Relaxed structures from a DFT study of an adatom of Hf on free-standing monolayer 2H-WSe2

They can include metastable forms and reference structures, such as a clean host or a free molecule. Learned potentials proposed many of the starting structures, and made any amorphous part.

A slab (HfSe72W36, charge -1, net moment 3 μB), relaxed in HSE06:
109
Lattice="19.7233 0 0 -9.8616 17.0809 0 0 0 19" pbc="T T F"
Se 6.562 1.894 6.934
Se 9.856 1.895 6.925
Se 13.148 1.898 6.929
Se 16.428 1.903 6.933
Se -1.643 4.735 6.937
Se 4.921 4.734 6.935
Se 8.212 4.742 6.924
Se 11.502 4.744 6.92
Se 14.789 4.744 6.925
Se -3.285 7.589 6.925
Se 0.002 7.58 6.935
Se 3.285 7.59 6.929
Se 6.57 7.59 6.927
Se 9.858 7.592 6.921
Se 13.148 7.593 6.921
Se -4.93 10.44 6.925
Se -1.641 10.438 6.928
Se 1.647 10.438 6.93
Se 4.934 10.442 6.93
Se 8.22 10.443 6.933
Se 11.503 10.441 6.927
Se -6.581 13.291 6.943
Se -3.294 13.289 6.935
Se 0.003 13.286 6.929
Se 3.301 13.292 6.938
Se 6.594 13.299 6.945
Se 9.864 13.286 6.939
Se -4.945 16.137 6.95
Se -1.645 16.129 6.928
Se 1.648 16.132 6.929
Se 4.946 16.139 6.939
Se -0.013 1.873 6.988
Se 3.275 1.888 6.951
Se 1.641 4.723 6.95
Se -8.229 16.129 6.971
Se 8.273 16.171 7.024
W 13.149 0.001 8.593
W 16.414 0.046 8.61
W 1.644 2.832 8.625
W 4.926 2.841 8.602
W 8.214 2.846 8.587
W 11.499 2.848 8.584
W 18.038 2.847 8.608
W 14.785 2.854 8.594
W -0.002 5.685 8.604
W 3.289 5.699 8.596
W 6.571 5.691 8.588
W 9.859 5.693 8.582
W 13.143 5.696 8.582
W 16.431 5.695 8.589
W -4.931 8.54 8.583
W -1.644 8.54 8.588
W 1.645 8.54 8.591
W 4.93 8.542 8.589
W 8.217 8.537 8.586
W 11.503 8.538 8.583
W -3.286 11.385 8.589
W 0.004 11.387 8.589
W 3.29 11.387 8.592
W 6.575 11.388 8.595
W 9.867 11.384 8.597
W 13.151 11.38 8.59
W -4.933 14.235 8.605
W -1.641 14.233 8.591
W 1.646 14.236 8.591
W 4.943 14.242 8.604
W 8.25 14.209 8.616
W 11.492 14.217 8.614
W -6.584 17.078 8.626
W -3.279 17.078 8.595
W 0 17.078 8.588
W 0.09 0.021 8.687
Se 9.859 1.898 10.246
Se 8.218 4.745 10.245
Se 11.501 4.746 10.244
Se -3.29 7.593 10.247
Se 6.574 7.59 10.248
Se 9.861 7.589 10.244
Se 13.147 7.591 10.243
Se -4.928 10.433 10.249
Se -1.641 10.438 10.249
Se 3.293 1.897 10.295
Se 6.577 1.897 10.256
Se 13.137 1.904 10.251
Se 16.41 1.917 10.29
Se 4.932 4.745 10.256
Se -1.659 4.756 10.265
Se 1.651 4.754 10.267
Se 14.781 4.754 10.25
Se -0.001 7.592 10.253
Se 3.288 7.597 10.255
Se 1.645 10.439 10.252
Se 4.931 10.437 10.253
Se 8.219 10.43 10.252
Se 11.508 10.427 10.252
Se -6.567 13.265 10.264
Se -3.283 13.281 10.254
Se 0.003 13.284 10.251
Se 3.29 13.287 10.253
Se 6.579 13.277 10.266
Se 9.868 13.264 10.293
Se -4.912 16.131 10.268
Se -1.636 16.129 10.254
Se 1.642 16.133 10.251
Se 4.921 16.14 10.267
Se 8.198 16.13 10.313
Se -0.02 1.995 10.399
Se -8.114 16.057 10.435
Hf 0.063 0.025 12.08

A slab (HfSe72W36, charge -1, net moment 1 μB), relaxed in HSE06:
109
Lattice="19.7233 0 0 -9.8616 17.0809 0 0 0 19" pbc="T T F"
Se 3.28 1.885 6.935
Se 6.567 1.896 6.92
Se 9.855 1.897 6.913
Se 13.14 1.9 6.918
Se 16.411 1.912 6.92
Se -1.644 4.739 6.92
Se 1.639 4.716 6.939
Se 4.923 4.734 6.927
Se 8.212 4.746 6.913
Se 11.5 4.748 6.91
Se 14.786 4.751 6.918
Se -3.285 7.589 6.917
Se 0.003 7.576 6.929
Se 3.286 7.585 6.921
Se 6.572 7.593 6.917
Se 9.858 7.597 6.913
Se 13.146 7.598 6.913
Se -4.925 10.439 6.914
Se -1.639 10.435 6.918
Se 1.649 10.436 6.919
Se 4.936 10.443 6.921
Se 11.504 10.446 6.92
Se 8.224 10.451 6.927
Se -6.578 13.289 6.943
Se -3.288 13.286 6.922
Se 0.005 13.283 6.918
Se 3.302 13.291 6.929
Se 6.597 13.304 6.939
Se 9.869 13.298 6.935
Se -8.199 16.121 6.932
Se -4.936 16.134 6.943
Se -1.641 16.127 6.914
Se 1.647 16.132 6.917
Se 4.935 16.135 6.921
Se -0.024 1.838 7.025
Se 8.259 16.183 7.025
W 3.278 0.004 8.612
W 6.591 0.001 8.582
W 16.373 0.061 8.602
W 1.67 2.829 8.612
W 4.929 2.836 8.592
W 8.214 2.849 8.575
W 11.494 2.852 8.573
W 14.775 2.857 8.584
W 17.995 2.871 8.602
W -3.286 5.696 8.581
W -0.005 5.679 8.595
W 3.286 5.692 8.586
W 6.573 5.695 8.578
W 9.858 5.696 8.572
W 13.139 5.701 8.573
W -4.93 8.543 8.575
W -1.643 8.539 8.58
W 1.647 8.539 8.582
W 4.931 8.541 8.579
W 8.217 8.542 8.578
W 11.502 8.543 8.575
W -6.566 11.373 8.582
W -3.282 11.385 8.579
W 0.006 11.384 8.579
W 3.29 11.386 8.582
W 6.576 11.39 8.586
W 9.871 11.395 8.592
W -4.922 14.229 8.594
W -1.639 14.231 8.579
W 1.646 14.235 8.58
W 4.942 14.246 8.595
W 8.247 14.22 8.612
W 11.497 14.24 8.612
W -0.001 17.079 8.575
W 3.286 17.079 8.581
W -9.727 17.004 8.694
Se 6.583 1.897 10.245
Se 9.857 1.899 10.234
Se 13.128 1.905 10.24
Se 4.934 4.743 10.243
Se 8.217 4.747 10.236
Se 11.498 4.749 10.234
Se 14.776 4.759 10.239
Se -3.29 7.594 10.239
Se 0 7.59 10.241
Se 3.289 7.592 10.244
Se 6.574 7.592 10.239
Se 9.86 7.591 10.236
Se 13.146 7.595 10.234
Se -4.922 10.431 10.242
Se -1.638 10.436 10.24
Se 1.646 10.437 10.242
Se 4.931 10.437 10.244
Se 8.221 10.437 10.243
Se 11.51 10.432 10.245
Se -6.56 13.26 10.249
Se -3.275 13.278 10.246
Se 0.005 13.282 10.24
Se 3.289 13.286 10.242
Se -4.902 16.132 10.249
Se -1.633 16.128 10.242
Se 1.64 16.133 10.239
Se -0.028 1.944 10.312
Se 3.299 1.896 10.289
Se 16.389 1.925 10.284
Se 1.65 4.745 10.257
Se -1.66 4.762 10.266
Se 6.578 13.28 10.257
Se 9.87 13.276 10.289
Se 4.908 16.137 10.266
Se 8.165 16.134 10.312
Se -8.095 16.061 10.427
Hf -9.838 17.068 12.09

A slab (HfSe72W36, charge -2, net moment 2 μB), relaxed in r2SCAN+rVV10:
109
Lattice="19.7951 0 0 -9.8975 17.143 0 0 0 19" pbc="T T F"
Se 4.942 4.758 7.136
Se 8.249 4.755 7.123
Se 11.556 4.757 7.138
Se 6.593 7.623 7.123
Se 9.905 7.623 7.123
Se 8.249 10.486 7.138
Se 3.284 1.896 7.196
Se 6.594 1.889 7.151
Se 9.905 1.889 7.153
Se 13.214 1.896 7.198
Se 1.634 4.752 7.196
Se 14.863 4.751 7.199
Se -3.284 7.594 7.187
Se -0.014 7.594 7.187
Se 3.283 7.622 7.151
Se 13.214 7.621 7.152
Se -4.942 10.479 7.171
Se -1.649 10.468 7.181
Se 1.645 10.479 7.17
Se 4.939 10.489 7.152
Se 11.558 10.489 7.152
Se -3.305 13.337 7.181
Se 0.008 13.337 7.181
Se -6.612 13.358 7.186
Se 3.314 13.358 7.186
Se 6.599 13.352 7.197
Se 9.897 13.353 7.198
Se -4.977 16.191 7.186
Se -1.649 16.184 7.17
Se 1.679 16.191 7.187
Se 0.002 1.906 7.273
Se 16.495 1.907 7.273
Se -1.648 4.642 7.331
Se 8.249 16.187 7.272
Se -8.35 16.251 7.331
Se 5.053 16.251 7.332
W 4.963 2.866 8.82
W 8.249 2.858 8.799
W 11.534 2.866 8.822
W 3.314 5.722 8.82
W 6.604 5.717 8.786
W 9.893 5.717 8.787
W 13.183 5.722 8.822
W -4.939 8.572 8.834
W 1.641 8.573 8.833
W 4.95 8.571 8.799
W 8.249 8.566 8.787
W 11.548 8.571 8.799
W -6.592 11.436 8.833
W -3.297 11.429 8.84
W 0 11.429 8.84
W 3.294 11.436 8.833
W 6.6 11.413 8.822
W 9.898 11.413 8.822
W -1.649 14.285 8.84
W -3.302 17.134 8.833
W 0.004 17.134 8.834
W 3.327 0.023 8.884
W 13.17 0.023 8.885
W 1.704 2.887 8.889
W 14.795 2.885 8.892
W 0.034 5.726 8.884
W 16.465 5.726 8.885
W -1.649 8.567 8.854
W 8.247 14.226 8.891
W -4.952 14.288 8.854
W 1.654 14.288 8.854
W 4.955 14.252 8.884
W 11.543 14.253 8.884
W 16.68 0.105 8.999
W 19.613 0.104 8.999
W 18.145 2.646 9
Se 3.377 1.924 10.535
Se 6.617 1.913 10.478
Se 9.88 1.913 10.479
Se 13.12 1.923 10.537
Se -1.648 4.732 10.525
Se 1.706 4.819 10.534
Se 4.978 4.778 10.474
Se 8.249 4.769 10.453
Se 11.519 4.779 10.476
Se 14.793 4.819 10.535
Se -3.304 7.637 10.53
Se 0.006 7.637 10.529
Se 3.316 7.63 10.478
Se 6.605 7.615 10.452
Se 9.892 7.615 10.453
Se 13.181 7.63 10.479
Se 8.249 10.444 10.475
Se -4.95 10.475 10.498
Se -1.649 10.48 10.507
Se 1.652 10.475 10.498
Se 4.948 10.456 10.478
Se 11.55 10.457 10.479
Se -6.585 13.32 10.529
Se -3.295 13.331 10.507
Se -0.003 13.331 10.507
Se 3.287 13.32 10.529
Se 6.576 13.258 10.535
Se 9.921 13.259 10.534
Se -8.273 16.207 10.525
Se -4.93 16.186 10.529
Se -1.649 16.193 10.498
Se 1.632 16.186 10.53
Se 4.976 16.206 10.524
Se 0.27 2.061 10.879
Se 16.229 2.059 10.881
Se 8.248 15.884 10.875
Hf 18.148 0.953 11.877

A slab (HfSe72W36, charge -2, net moment 4 μB), relaxed in r2SCAN+rVV10:
109
Lattice="19.7951 0 0 -9.8975 17.143 0 0 0 19" pbc="T T F"
Se 6.582 13.323 6.902
Se -0.002 1.895 7.022
Se 3.302 1.908 7.026
Se 6.602 1.905 7.015
Se 9.904 1.905 7.017
Se 13.209 1.889 7.029
Se 16.503 1.868 7.038
Se -1.651 4.744 7.035
Se 1.648 4.757 7.022
Se 4.95 4.766 7.018
Se 8.252 4.765 7.017
Se 11.55 4.762 7.023
Se 14.85 4.752 7.026
Se -3.302 7.615 7.021
Se -0.001 7.618 7.022
Se 3.293 7.621 7.011
Se 6.604 7.621 7.021
Se 9.892 7.636 7.03
Se 13.192 7.624 7.026
Se -4.963 10.481 7.035
Se -1.649 10.473 7.023
Se 1.665 10.483 7.024
Se 8.226 10.491 7.044
Se 11.521 10.497 7.039
Se -6.606 13.333 7.022
Se -3.302 13.331 7.022
Se 0 13.324 7.011
Se -8.227 16.2 7.03
Se -4.943 16.188 7.026
Se -1.644 16.186 7.018
Se 1.655 16.192 7.02
Se 4.951 16.16 7.045
Se 4.99 10.495 7.077
Se 3.337 13.358 7.077
Se 9.844 13.386 7.145
Se 8.269 16.114 7.146
W 0.084 0.032 8.715
W 3.314 0.007 8.695
W 6.61 0.003 8.681
W 9.9 0.001 8.682
W 14.853 2.849 8.694
W 18.15 2.835 8.703
W 1.641 2.857 8.691
W 4.958 2.863 8.681
W 8.25 2.857 8.679
W 11.553 2.852 8.684
W -3.3 5.714 8.688
W 0.002 5.713 8.686
W 3.296 5.72 8.682
W 6.602 5.715 8.682
W 9.898 5.719 8.685
W 13.199 5.714 8.686
W 4.944 8.529 8.687
W -4.948 8.567 8.689
W -1.654 8.567 8.685
W 1.651 8.573 8.686
W 8.236 8.564 8.702
W 11.545 8.578 8.694
W -3.297 11.428 8.686
W 0.004 11.426 8.686
W 3.298 11.427 8.702
W 9.871 11.41 8.717
W 13.183 11.441 8.703
W 6.65 11.562 8.723
W -8.177 14.339 8.715
W -4.951 14.275 8.691
W -1.645 14.277 8.682
W 1.612 14.3 8.687
W 5.09 14.26 8.724
W 3.287 17.134 8.701
W 6.571 17.126 8.717
W 8.016 14.148 8.773
Se 6.605 1.907 10.344
Se 9.898 1.905 10.346
Se 1.653 4.765 10.349
Se 4.951 4.765 10.344
Se 8.25 4.76 10.345
Se 11.548 4.76 10.346
Se -0.001 7.619 10.349
Se -1.648 10.473 10.349
Se 4.969 10.461 10.331
Se -3.293 13.332 10.349
Se 3.297 13.357 10.332
Se -1.645 16.188 10.344
Se 0.013 1.923 10.386
Se 3.313 1.918 10.351
Se 13.198 1.901 10.357
Se 16.491 1.895 10.372
Se -1.649 4.758 10.35
Se 14.847 4.76 10.352
Se -3.299 7.617 10.353
Se 3.289 7.614 10.358
Se 6.596 7.606 10.359
Se 9.897 7.62 10.357
Se 13.197 7.618 10.353
Se -4.95 10.475 10.35
Se 1.651 10.475 10.358
Se 8.24 10.468 10.4
Se 11.539 10.474 10.371
Se -6.574 13.332 10.386
Se -0.008 13.325 10.358
Se 9.959 13.336 10.432
Se -8.204 16.214 10.395
Se -4.928 16.193 10.351
Se 1.638 16.192 10.359
Se 4.938 16.185 10.399
Se 8.283 16.238 10.431
Se 6.457 13.251 10.695
Hf 8.298 14.313 12.098

A slab (HfSe72W36, charge -2, net moment 2 μB), relaxed in r2SCAN+rVV10:
109
Lattice="19.7951 0 0 -9.8975 17.143 0 0 0 19" pbc="T T F"
Se 3.306 1.901 6.946
Se 6.605 1.899 6.94
Se 1.65 4.759 6.945
Se 4.954 4.761 6.939
Se 8.257 4.761 6.94
Se 14.853 4.767 6.946
Se 3.302 7.621 6.944
Se 6.606 7.618 6.945
Se -0.001 13.325 6.943
Se -0.002 1.893 6.96
Se 9.909 1.9 6.951
Se 13.217 1.889 6.962
Se 16.496 1.866 6.994
Se -1.65 4.747 6.959
Se 11.559 4.757 6.953
Se -3.301 7.619 6.951
Se -0.002 7.621 6.95
Se 9.902 7.621 6.954
Se 13.195 7.627 6.954
Se -4.963 10.485 6.965
Se -1.65 10.478 6.951
Se 1.663 10.486 6.958
Se 4.959 10.485 6.962
Se 8.245 10.472 6.96
Se 11.53 10.494 6.964
Se -6.62 13.34 6.962
Se -3.306 13.332 6.954
Se 6.617 13.306 6.96
Se 3.335 13.355 6.998
Se -8.241 16.197 6.96
Se -4.946 16.187 6.953
Se -1.639 16.184 6.952
Se 1.673 16.183 6.962
Se 4.973 16.177 6.989
Se 8.28 16.183 6.976
Se 9.805 13.39 7.092
W 3.31 0.007 8.621
W 6.607 0 8.61
W -1.642 2.848 8.632
W 11.562 2.849 8.615
W 1.657 2.857 8.612
W 4.961 2.858 8.604
W 8.247 2.859 8.606
W 14.837 2.882 8.624
W -3.299 5.716 8.618
W 0.004 5.714 8.612
W 3.305 5.712 8.604
W 6.605 5.706 8.604
W 9.902 5.709 8.61
W 13.208 5.72 8.615
W -4.947 8.571 8.618
W -1.655 8.575 8.614
W 1.653 8.57 8.612
W 4.952 8.564 8.612
W 8.247 8.562 8.622
W 11.547 8.579 8.621
W -3.298 11.429 8.618
W 0 11.429 8.617
W 3.31 11.427 8.632
W 6.62 11.407 8.639
W 9.866 11.381 8.641
W 13.181 11.44 8.633
W -8.215 14.339 8.641
W -4.954 14.283 8.621
W -1.647 14.274 8.614
W 1.62 14.282 8.623
W -9.858 17.141 8.639
W 0.014 17.136 8.614
W 3.308 17.138 8.636
W 5.035 14.264 8.666
W 8.057 14.379 8.712
W 6.651 17.09 8.666
Se 0.021 1.922 10.296
Se 3.316 1.914 10.278
Se 6.605 1.905 10.272
Se 9.9 1.904 10.271
Se 13.204 1.905 10.289
Se 16.486 1.907 10.288
Se -1.644 4.763 10.281
Se 1.658 4.764 10.272
Se 4.955 4.76 10.268
Se 8.252 4.758 10.272
Se 11.553 4.759 10.273
Se 14.85 4.778 10.293
Se -3.297 7.62 10.282
Se 0 7.62 10.274
Se 3.301 7.612 10.272
Se 6.599 7.603 10.279
Se 9.901 7.607 10.281
Se 13.198 7.621 10.282
Se 8.245 10.445 10.323
Se -4.952 10.479 10.281
Se -1.649 10.475 10.282
Se 1.651 10.473 10.281
Se 4.945 10.451 10.294
Se 11.543 10.47 10.302
Se -6.592 13.34 10.304
Se -3.299 13.333 10.281
Se -0.012 13.323 10.294
Se 3.294 13.344 10.284
Se 9.879 13.347 10.314
Se -8.218 16.211 10.323
Se -4.934 16.195 10.281
Se -1.643 16.188 10.273
Se 1.653 16.185 10.288
Se 4.954 16.188 10.335
Se 6.493 13.215 10.518
Se 8.295 16.336 10.503
Hf 8.177 14.33 12.061

A slab (HfSe72W36, charge -2, net moment 6 μB), relaxed in r2SCAN+rVV10:
109
Lattice="19.7951 0 0 -9.8975 17.143 0 0 0 19" pbc="T T F"
Se -0.003 1.893 7.008
Se 3.296 1.899 6.998
Se 6.596 1.903 6.987
Se 9.9 1.903 6.987
Se 13.2 1.9 6.997
Se 16.499 1.894 7.007
Se -1.649 4.754 6.995
Se 1.647 4.762 6.994
Se 4.948 4.762 6.985
Se 8.248 4.764 6.987
Se 11.549 4.762 6.985
Se 14.85 4.762 6.993
Se -3.299 7.619 6.992
Se 0 7.619 6.992
Se 3.298 7.622 6.994
Se 6.601 7.625 6.997
Se 9.895 7.625 6.997
Se 13.198 7.622 6.993
Se -4.955 10.48 6.995
Se -1.649 10.476 6.992
Se 1.657 10.48 6.995
Se 4.958 10.485 7.007
Se 8.248 10.476 6.993
Se 11.539 10.485 7.008
Se -6.61 13.337 7.008
Se -3.3 13.331 6.994
Se 0.002 13.331 6.994
Se 3.311 13.336 7.007
Se -8.248 16.19 6.994
Se -4.955 16.19 6.998
Se -1.649 16.189 6.985
Se 1.656 16.19 6.997
Se 4.949 16.19 6.994
Se 6.614 13.342 7.062
Se 9.883 13.342 7.061
Se 8.248 16.174 7.061
W 8.248 2.857 8.648
W 6.605 0 8.652
W 9.891 0 8.652
W -1.649 2.861 8.67
W 1.65 2.861 8.659
W 4.952 2.863 8.652
W 11.544 2.863 8.652
W 14.846 2.861 8.659
W -3.293 5.715 8.656
W -0.006 5.715 8.657
W 3.304 5.712 8.653
W 6.595 5.709 8.652
W 9.901 5.709 8.652
W 13.193 5.712 8.652
W -4.945 8.576 8.657
W -1.649 8.572 8.656
W 1.646 8.576 8.657
W 4.946 8.57 8.659
W 8.248 8.581 8.666
W 11.551 8.569 8.659
W -6.595 11.427 8.67
W -3.301 11.423 8.657
W 0.003 11.423 8.657
W 3.297 11.427 8.67
W 6.619 11.399 8.681
W 9.877 11.399 8.681
W -8.233 14.318 8.682
W -4.945 14.284 8.659
W -1.649 14.291 8.653
W 1.647 14.284 8.659
W 4.934 14.318 8.681
W 8.25 14.287 8.727
W -9.862 17.139 8.682
W -6.607 17.138 8.666
W 3.308 17.138 8.666
W 6.563 17.14 8.681
Se 0.01 1.917 10.334
Se 3.305 1.909 10.32
Se 6.6 1.905 10.313
Se 9.897 1.906 10.313
Se 13.191 1.91 10.32
Se 16.486 1.917 10.334
Se -1.649 4.766 10.327
Se 1.651 4.768 10.319
Se 4.95 4.761 10.318
Se 8.248 4.761 10.313
Se 11.547 4.761 10.318
Se 14.846 4.768 10.318
Se -3.298 7.62 10.32
Se 0 7.62 10.32
Se 3.295 7.616 10.319
Se 6.598 7.612 10.32
Se 9.899 7.612 10.32
Se 13.202 7.616 10.318
Se -4.945 10.474 10.327
Se -1.649 10.475 10.32
Se 1.647 10.474 10.327
Se 4.944 10.462 10.334
Se 11.553 10.462 10.334
Se -6.583 13.336 10.334
Se -3.294 13.331 10.319
Se -0.005 13.331 10.319
Se 3.284 13.335 10.334
Se -4.941 16.193 10.32
Se -1.649 16.191 10.318
Se 1.643 16.193 10.32
Se 8.248 10.461 10.366
Se 6.515 13.285 10.445
Se 9.984 13.283 10.447
Se -8.235 16.198 10.366
Se 4.936 16.198 10.365
Se 8.248 16.291 10.447
Hf 8.249 14.287 12.015

A slab (HfSe72W36, charge -2, net moment 4 μB), relaxed in HSE06:
109
Lattice="19.7233 0 0 -9.8616 17.0809 0 0 0 19" pbc="T T F"
Se 3.293 1.903 6.996
Se 6.568 1.898 6.997
Se 9.868 1.894 6.98
Se 13.17 1.897 6.999
Se 16.455 1.887 7.01
Se -1.635 4.71 7.03
Se 1.637 4.717 7.022
Se 4.932 4.739 6.989
Se 8.221 4.741 6.976
Se 11.512 4.74 6.98
Se 14.803 4.728 6.997
Se -3.282 7.589 6.984
Se 0 7.58 6.986
Se 3.285 7.588 6.98
Se 6.576 7.589 6.975
Se 9.866 7.589 6.975
Se 13.155 7.587 6.979
Se -4.934 10.443 6.984
Se -1.645 10.438 6.982
Se 1.643 10.439 6.981
Se 4.932 10.442 6.979
Se 8.223 10.438 6.988
Se 11.503 10.441 6.995
Se -6.597 13.306 7.01
Se -3.301 13.293 6.992
Se -0.001 13.287 6.982
Se 3.298 13.291 6.986
Se 6.597 13.305 7.021
Se 9.861 13.27 6.989
Se -4.96 16.141 7.012
Se -1.65 16.132 6.986
Se 1.649 16.129 6.985
Se 4.966 16.142 7.028
Se 0.012 1.856 7.078
Se 8.263 16.144 7.084
Se -8.305 16.18 7.158
W 9.861 -0.001 8.642
W 8.229 2.848 8.642
W 11.506 2.846 8.644
W 3.297 5.701 8.648
W 6.584 5.696 8.639
W 9.863 5.692 8.637
W 13.15 5.692 8.643
W -4.93 8.541 8.641
W -1.637 8.542 8.645
W 1.641 8.541 8.642
W 4.933 8.539 8.636
W 8.221 8.53 8.638
W 11.509 8.529 8.641
W -3.286 11.388 8.644
W -0.002 11.389 8.641
W 3.286 11.389 8.642
W 6.573 11.374 8.646
W -1.644 14.232 8.645
W 1.645 14.227 8.645
W 13.14 0 8.655
W 16.457 0.026 8.708
W 3.32 0.073 8.694
W 1.699 2.815 8.691
W 14.81 2.838 8.67
W 18.07 2.813 8.707
W 4.927 2.851 8.664
W 0.001 5.703 8.67
W 16.428 5.703 8.654
W -6.571 11.389 8.651
W 9.857 11.386 8.662
W -4.937 14.237 8.669
W 4.923 14.231 8.67
W 8.283 14.197 8.686
W 11.452 14.164 8.688
W -3.287 17.077 8.653
W 19.618 0.069 8.843
Se 6.589 1.902 10.309
Se 9.866 1.895 10.304
Se 13.145 1.899 10.313
Se 8.224 4.746 10.301
Se 11.505 4.745 10.3
Se 14.789 4.749 10.314
Se -1.656 4.764 10.323
Se 1.664 4.763 10.319
Se 4.945 4.759 10.31
Se -3.287 7.603 10.308
Se 0.003 7.605 10.317
Se 3.291 7.599 10.302
Se 6.576 7.59 10.3
Se 9.864 7.585 10.3
Se 13.153 7.588 10.303
Se -4.928 10.435 10.305
Se -1.642 10.441 10.304
Se 1.643 10.439 10.301
Se 4.927 10.432 10.302
Se 8.213 10.419 10.309
Se 11.509 10.422 10.307
Se -6.572 13.267 10.33
Se -3.282 13.281 10.312
Se -0.001 13.282 10.305
Se 3.279 13.276 10.316
Se 6.574 13.261 10.315
Se -4.912 16.135 10.333
Se -1.639 16.129 10.306
Se 1.635 16.126 10.308
Se 4.908 16.132 10.325
Se 3.322 1.919 10.39
Se 16.428 1.903 10.393
Se 9.862 13.239 10.39
Se -8.139 16.085 10.45
Se 0.011 2.067 10.546
Se 8.081 16.043 10.546
Hf 19.682 0.03 12.025

A slab (HfSe72W36), relaxed in r2SCAN+rVV10:
109
Lattice="19.7951 0 0 -9.8975 17.143 0 0 0 19" pbc="T T F"
Se -0.027 1.889 6.512
Se 3.256 1.917 6.642
Se 16.49 1.905 6.649
Se 1.639 4.718 6.642
Se -1.662 4.816 6.591
Se -8.207 16.152 6.591
Se 8.245 16.184 6.648
Se 6.587 1.906 6.668
Se 9.895 1.91 6.687
Se 13.202 1.919 6.685
Se 4.936 4.754 6.669
Se 8.239 4.759 6.686
Se 11.539 4.764 6.689
Se 14.835 4.768 6.669
Se -3.307 7.632 6.671
Se 0.005 7.635 6.653
Se 3.295 7.609 6.668
Se 6.592 7.612 6.686
Se 9.89 7.614 6.69
Se 13.191 7.622 6.685
Se -4.947 10.477 6.681
Se -1.644 10.485 6.672
Se 1.659 10.484 6.676
Se 4.952 10.471 6.686
Se 8.246 10.468 6.688
Se 11.547 10.47 6.685
Se -6.591 13.32 6.671
Se -3.289 13.333 6.672
Se 0.012 13.34 6.68
Se 3.314 13.339 6.686
Se 6.614 13.331 6.685
Se 9.897 13.32 6.669
Se -4.933 16.187 6.654
Se -1.638 16.194 6.677
Se 1.662 16.2 6.687
Se 4.96 16.197 6.677
W 0.09 0.029 8.212
W -1.578 2.921 8.213
W 6.597 0.002 8.331
W 9.902 0.004 8.348
W 13.216 0.01 8.349
W 16.515 0.011 8.318
W 1.505 2.774 8.279
W 4.912 2.844 8.319
W 8.231 2.853 8.347
W 14.859 2.882 8.334
W -3.29 5.709 8.319
W -0.017 5.7 8.291
W 3.27 5.689 8.319
W 6.58 5.704 8.345
W 13.196 5.718 8.349
W -4.948 8.573 8.346
W -1.646 8.574 8.329
W 1.651 8.569 8.331
W 4.938 8.559 8.346
W -6.597 11.428 8.346
W -3.294 11.431 8.341
W 0.006 11.432 8.341
W 3.306 11.43 8.348
W 9.9 11.425 8.348
W -8.247 14.296 8.319
W -4.945 14.287 8.329
W -1.644 14.289 8.341
W 1.661 14.292 8.348
W 4.968 14.297 8.348
W 8.276 14.284 8.334
W -6.619 17.134 8.292
W 11.546 2.86 8.353
W 9.888 5.711 8.355
W 8.24 8.565 8.354
W 11.543 8.569 8.352
W 6.601 11.426 8.353
Se 3.19 1.891 9.955
Se 6.559 1.901 9.999
Se 9.887 1.907 10.013
Se 13.214 1.918 10.008
Se 16.549 1.926 9.997
Se -1.605 4.734 9.977
Se 1.584 4.675 9.955
Se 4.908 4.738 9.994
Se 8.228 4.755 10.014
Se 11.545 4.764 10.017
Se 14.86 4.778 10.003
Se -3.285 7.608 9.996
Se 0.003 7.596 9.979
Se 3.277 7.586 9.998
Se 6.582 7.605 10.014
Se 9.891 7.615 10.02
Se 13.199 7.622 10.015
Se -4.943 10.48 10.009
Se -1.643 10.473 10.002
Se 1.651 10.47 10.004
Se 4.946 10.466 10.013
Se 8.249 10.473 10.017
Se 11.551 10.477 10.014
Se -3.299 13.34 10.002
Se 0.006 13.336 10.007
Se 3.313 13.339 10.011
Se 6.619 13.341 10.008
Se 9.919 13.337 10.003
Se -6.601 13.35 9.996
Se -8.25 16.242 9.977
Se -4.967 16.204 9.98
Se -1.654 16.195 10.005
Se 1.662 16.199 10.011
Se 4.977 16.207 10.006
Se 8.293 16.225 9.997
Hf -0.592 1.562 10.482
Se 0.498 2.197 12.488
